Relaxed crystal structures

LuPd (Pm-3m), relaxed in PBE:
{"group": "Pm-3m", "cell": {"a": 3.446}, "sites": [["Lu", "1a", 0, 0, 0], ["Pd", "1b", 0.5, 0.5, 0.5]]}

HfRh (Pm-3m), relaxed in PBE:
{"group": "Pm-3m", "cell": {"a": 3.274}, "sites": [["Hf", "1a", 0, 0, 0], ["Rh", "1b", 0.5, 0.5, 0.5]]}

SmRh (Pm-3m), relaxed in PBE:
{"group": "Pm-3m", "cell": {"a": 3.501}, "sites": [["Sm", "1a", 0, 0, 0], ["Rh", "1b", 0.5, 0.5, 0.5]]}

ScAu (Pm-3m), relaxed in PBE:
{"group": "Pm-3m", "cell": {"a": 3.405}, "sites": [["Sc", "1a", 0, 0, 0], ["Au", "1b", 0.5, 0.5, 0.5]]}

SmIr (Pm-3m), relaxed in PBE:
{"group": "Pm-3m", "cell": {"a": 3.502}, "sites": [["Sm", "1a", 0, 0, 0], ["Ir", "1b", 0.5, 0.5, 0.5]]}

PdAl (Pm-3m), relaxed in PBE:
{"group": "Pm-3m", "cell": {"a": 3.076}, "sites": [["Al", "1a", 0, 0, 0], ["Pd", "1b", 0.5, 0.5, 0.5]]}

MgPt (Pm-3m), relaxed in PBE:
{"group": "Pm-3m", "cell": {"a": 3.169}, "sites": [["Mg", "1a", 0, 0, 0], ["Pt", "1b", 0.5, 0.5, 0.5]]}

MgIr (Pm-3m), relaxed in PBE:
{"group": "Pm-3m", "cell": {"a": 3.118}, "sites": [["Mg", "1a", 0, 0, 0], ["Ir", "1b", 0.5, 0.5, 0.5]]}

ZrRh (Pm-3m), relaxed in PBE:
{"group": "Pm-3m", "cell": {"a": 3.295}, "sites": [["Zr", "1a", 0, 0, 0], ["Rh", "1b", 0.5, 0.5, 0.5]]}
